Relaxed structures: Pm-3m KMgH3(110) on R-3m B(11-20)

3 cells of KMgH3(110) on 2 of B(11-20), with [1-11] along [2-201]; the film is strained by +4.9% and +0.6% in the plane and −0.3% along its normal. The learned potential PET-MAD placed the film on the substrate, for up to three pairs of terminations. DFT then relaxed up to 6 Å on each side of the interface, with the rest of the substrate held and the rest of the film rigid, and the same atoms of each slab alone.

The interface (168 B, 63 H, 21 K and 21 Mg atoms), relaxed in r2SCAN+rVV10:
273
Lattice="0.2787 7.0191 0 -10.0747 0 0 0 0 50.4" pbc="T T F"
B -9.24 3.04 6.579
B -4.202 3.04 6.579
B -5.589 3.967 6.572
B -0.551 3.967 6.572
B -5.591 2.414 7.098
B -0.554 2.414 7.098
B -9.243 4.593 7.101
B -4.206 4.593 7.101
B -9.158 1.841 7.929
B -4.12 1.841 7.929
B -8.22 3.441 7.894
B -3.183 3.441 7.894
B -6.607 3.571 7.891
B -1.57 3.571 7.891
B -5.671 5.17 7.925
B -0.634 5.17 7.925
B -8.306 0.564 8.77
B -3.269 0.564 8.77
B -5.717 2.305 8.772
B -0.68 2.305 8.772
B -9.111 4.705 8.776
B -4.074 4.705 8.776
B -6.525 6.45 8.773
B -1.488 6.45 8.773
B -9.2 2.989 9.323
B -4.162 2.989 9.323
B -5.628 4.022 9.316
B -0.591 4.022 9.316
B -6.717 1.127 9.387
B -1.68 1.127 9.387
B -8.111 5.889 9.385
B -3.073 5.889 9.385
B -9.234 0.085 10.274
B -4.197 0.085 10.274
B -8.213 1.534 10.273
B -3.176 1.534 10.273
B -6.617 5.478 10.275
B -1.58 5.478 10.275
B -5.596 6.931 10.277
B -0.558 6.931 10.277
B -6.703 1.17 11.145
B -1.665 1.17 11.145
B -8.13 5.848 11.142
B -3.092 5.848 11.142
B -9.216 2.991 11.27
B -4.178 2.991 11.27
B -5.617 4.028 11.27
B -0.58 4.028 11.27
B -8.275 0.519 11.708
B -3.238 0.519 11.708
B -6.558 6.5 11.708
B -1.52 6.5 11.708
B -5.74 2.331 11.842
B -0.703 2.331 11.842
B -9.093 4.688 11.842
B -4.056 4.688 11.842
B -9.252 1.96 12.713
B -4.215 1.96 12.713
B -8.246 3.439 12.713
B -3.209 3.439 12.713
B -6.587 3.58 12.713
B -1.55 3.58 12.713
B -5.581 5.06 12.713
B -0.544 5.06 12.713
B -5.74 2.331 13.584
B -0.703 2.331 13.584
B -9.093 4.688 13.584
B -4.056 4.688 13.584
B -8.275 0.519 13.718
B -3.238 0.519 13.718
B -6.558 6.5 13.718
B -1.52 6.5 13.718
B -9.216 2.991 14.156
B -4.178 2.991 14.156
B -5.617 4.028 14.156
B -0.58 4.028 14.156
B -6.713 1.179 14.29
B -1.676 1.179 14.29
B -8.12 5.84 14.29
B -3.082 5.84 14.29
B -9.245 0.07 15.161
B -4.208 0.07 15.161
B -8.239 1.55 15.161
B -3.202 1.55 15.161
B -6.594 5.469 15.161
B -1.557 5.469 15.161
B -5.588 6.949 15.161
B -0.551 6.949 15.161
B -6.713 1.179 16.032
B -1.676 1.179 16.032
B -8.12 5.84 16.032
B -3.082 5.84 16.032
B -9.216 2.991 16.166
B -4.178 2.991 16.166
B -5.617 4.028 16.166
B -0.58 4.028 16.166
B -8.275 0.519 16.604
B -3.238 0.519 16.604
B -6.558 6.5 16.604
B -1.52 6.5 16.604
B -5.74 2.331 16.738
B -0.703 2.331 16.738
B -9.093 4.688 16.738
B -4.056 4.688 16.738
B -9.252 1.96 17.609
B -4.215 1.96 17.609
B -8.246 3.439 17.609
B -3.209 3.439 17.609
B -6.587 3.58 17.609
B -1.55 3.58 17.609
B -5.581 5.06 17.609
B -0.544 5.06 17.609
B -5.74 2.331 18.48
B -0.703 2.331 18.48
B -9.093 4.688 18.48
B -4.056 4.688 18.48
B -8.275 0.519 18.614
B -3.238 0.519 18.614
B -6.558 6.5 18.614
B -1.52 6.5 18.614
B -9.217 2.992 19.048
B -0.587 4.027 19.047
B -4.175 2.992 19.051
B -5.614 4.02 19.057
B -6.709 1.17 19.184
B -1.673 1.175 19.188
B -8.127 5.843 19.188
B -3.093 5.851 19.186
B -1.582 5.486 20.05
B -9.251 0.069 20.053
B -4.209 0.08 20.059
B -8.224 1.534 20.05
B -3.192 1.539 20.057
B -6.614 5.482 20.071
B -5.595 6.946 20.061
B -0.56 6.945 20.058
B -1.69 1.141 20.948
B -6.715 1.156 20.934
B -8.135 5.858 20.942
B -3.088 5.872 20.942
B -9.228 3 21.017
B -0.596 4.027 21.017
B -4.184 3.008 21.056
B -5.615 4.014 21.057
B -8.296 0.555 21.523
B -3.275 0.571 21.548
B -1.5 6.448 21.542
B -5.748 2.318 21.61
B -0.718 2.314 21.61
B -9.14 4.691 21.618
B -4.073 4.726 21.616
B -6.546 6.457 21.567
B -9.189 1.903 22.415
B -4.164 1.865 22.439
B -8.25 3.469 22.439
B -5.675 5.142 22.441
B -0.612 5.145 22.43
B -3.199 3.481 22.492
B -6.604 3.576 22.48
B -1.547 3.602 22.48
B -0.501 2.523 23.241
B -5.713 2.318 23.32
B -9.182 4.691 23.339
B -4.172 4.737 23.337
B -4.277 3.074 23.748
H -6.311 1.454 23.934
B -9.118 3 23.888
B -5.63 3.987 23.913
H -8.471 5.464 23.923
Mg -8.052 0.255 23.991
B -0.619 4.006 23.982
H -3.588 5.558 24.015
K -1.969 0.133 24.455
H -8.584 2.609 24.892
H -9.36 0.227 25.42
H -6.451 6.667 25.401
Mg -5.122 5.381 25.812
Mg -1.996 3.823 25.912
K -5.719 1.963 26.211
K -8.479 4.737 26.184
H -3.394 4.907 26.318
H -2.696 2.257 27.004
H -0.898 4.47 27.44
H -6.063 4.565 27.413
H -4.381 6.944 27.366
H -7.844 2.363 27.577
K -0.239 2.081 28.52
Mg -3.691 0.971 28.673
H -1.759 6.84 28.733
K -6.797 6.942 28.691
H -5.291 2.217 28.831
Mg -6.98 3.398 28.846
K -3.646 4.525 28.789
H -8.633 4.697 28.831
Mg -0.33 5.543 28.921
H -2.793 2.162 30.075
H -9.417 6.886 30.07
H -7.887 2.202 30.248
H -6.127 4.527 30.207
H -1.12 4.492 30.244
H -4.324 6.829 30.166
Mg -8.782 0.996 31.572
K -5.377 2.166 31.572
H -0.34 2.166 31.572
Mg -1.972 3.336 31.572
K -8.642 4.505 31.572
H -3.605 4.505 31.572
Mg -5.238 5.675 31.572
H -6.87 6.845 31.572
K -1.833 6.845 31.572
H -7.896 2.166 32.973
H -2.858 2.166 32.973
H -6.124 4.505 32.973
H -1.086 4.505 32.973
H -9.389 6.845 32.973
H -4.352 6.845 32.973
Mg -3.744 0.996 34.374
H -5.377 2.166 34.374
K -0.34 2.166 34.374
Mg -7.01 3.336 34.374
H -8.642 4.505 34.374
K -3.605 4.505 34.374
Mg -0.2 5.675 34.374
K -6.87 6.845 34.374
H -1.833 6.845 34.374
H -7.896 2.166 35.776
H -2.858 2.166 35.776
H -6.124 4.505 35.776
H -1.086 4.505 35.776
H -9.389 6.845 35.776
H -4.352 6.845 35.776
Mg -8.782 0.996 37.177
K -5.377 2.166 37.177
H -0.34 2.166 37.177
Mg -1.972 3.336 37.177
K -8.642 4.505 37.177
H -3.605 4.505 37.177
Mg -5.238 5.675 37.177
H -6.87 6.845 37.177
K -1.833 6.845 37.177
H -7.896 2.166 38.578
H -2.858 2.166 38.578
H -6.124 4.505 38.578
H -1.086 4.505 38.578
H -9.389 6.845 38.578
H -4.352 6.845 38.578
Mg -3.752 0.983 39.999
K -0.364 2.132 39.953
H -5.374 2.174 39.98
Mg -7.018 3.322 39.999
H -8.639 4.513 39.98
K -3.629 4.471 39.953
Mg -0.208 5.662 39.999
K -6.895 6.811 39.953
H -1.83 6.853 39.98
H -7.927 2.127 41.246
H -1.118 4.466 41.246
H -4.383 6.806 41.246
H -2.903 2.095 41.495
H -6.168 4.435 41.495
H -9.433 6.775 41.495
Mg -8.7 1.097 42.656
H -0.44 2.031 42.67
Mg -1.891 3.437 42.656
H -3.706 4.371 42.67
Mg -5.156 5.777 42.656
H -6.971 6.71 42.67
K -5.468 2.098 42.992
K -8.733 4.438 42.992
K -1.924 6.777 42.992
H -7.974 2.08 44.003
H -1.164 4.42 44.003
H -4.43 6.76 44.003

The strained slab of Pm-3m KMgH3(110) alone (63 H, 21 K and 21 Mg atoms), relaxed in r2SCAN+rVV10:
105
Lattice="0.2787 7.0191 0 -10.0747 0 0 0 0 33.6" pbc="T T F"
H -8.098 1.939 7.195
H -1.287 4.278 7.195
H -4.553 6.619 7.196
K -5.61 1.92 8.176
K -8.876 4.26 8.176
K -2.066 6.599 8.178
Mg -8.837 0.931 8.522
H -0.57 1.865 8.485
Mg -2.027 3.271 8.522
H -3.836 4.205 8.485
Mg -5.293 5.611 8.522
H -7.101 6.545 8.484
H -3.049 1.917 9.642
H -6.313 4.257 9.643
H -9.578 6.596 9.642
H -8.067 1.951 9.938
H -1.258 4.291 9.938
H -4.524 6.631 9.938
Mg -3.888 0.817 11.173
H -5.511 2 11.178
K -0.496 1.966 11.225
Mg -7.153 3.157 11.173
H -8.777 4.339 11.178
K -3.763 4.307 11.224
Mg -0.343 5.496 11.173
K -7.027 6.646 11.225
H -1.967 6.679 11.177
H -8.023 2.007 12.619
H -2.984 2.007 12.556
H -6.249 4.347 12.556
H -1.214 4.347 12.619
H -9.514 6.686 12.556
H -4.479 6.686 12.619
Mg -8.912 0.833 13.99
K -5.508 2.002 13.99
H -0.47 2.002 13.99
Mg -2.103 3.172 13.99
K -8.773 4.342 13.99
H -3.736 4.342 13.99
Mg -5.368 5.512 13.99
H -7.001 6.682 13.99
K -1.964 6.682 13.99
H -8.026 2.002 15.391
H -2.989 2.002 15.391
H -6.254 4.342 15.391
H -1.217 4.342 15.391
H -9.52 6.682 15.391
H -4.482 6.682 15.391
Mg -3.875 0.833 16.792
H -5.508 2.002 16.792
K -0.47 2.002 16.792
Mg -7.14 3.172 16.792
H -8.773 4.342 16.792
K -3.736 4.342 16.792
Mg -0.331 5.512 16.792
K -7.001 6.682 16.792
H -1.964 6.682 16.792
H -8.026 2.002 18.193
H -2.989 2.002 18.193
H -6.254 4.342 18.193
H -1.217 4.342 18.193
H -9.52 6.682 18.193
H -4.482 6.682 18.193
Mg -8.912 0.833 19.595
K -5.508 2.002 19.595
H -0.47 2.002 19.595
Mg -2.103 3.172 19.595
K -8.773 4.342 19.595
H -3.736 4.342 19.595
Mg -5.368 5.512 19.595
H -7.001 6.682 19.595
K -1.964 6.682 19.595
H -8.026 2.002 20.996
H -2.989 2.002 20.996
H -6.254 4.342 20.996
H -1.217 4.342 20.996
H -9.52 6.682 20.996
H -4.482 6.682 20.996
Mg -3.883 0.82 22.417
H -5.505 2.01 22.397
K -0.495 1.968 22.37
Mg -7.149 3.159 22.417
K -3.76 4.308 22.37
H -8.77 4.35 22.397
Mg -0.339 5.499 22.417
K -7.025 6.648 22.37
H -1.96 6.69 22.397
H -8.058 1.964 23.663
H -1.249 4.303 23.663
H -4.514 6.643 23.663
H -3.033 1.932 23.912
H -6.298 4.272 23.912
H -9.564 6.611 23.912
Mg -8.831 0.934 25.074
H -0.571 1.868 25.087
Mg -2.022 3.273 25.074
H -3.836 4.207 25.087
Mg -5.287 5.613 25.074
H -7.102 6.547 25.087
K -5.599 1.935 25.41
K -8.864 4.274 25.41
K -2.055 6.614 25.41
H -8.104 1.917 26.42
H -1.295 4.256 26.42
H -4.56 6.596 26.42
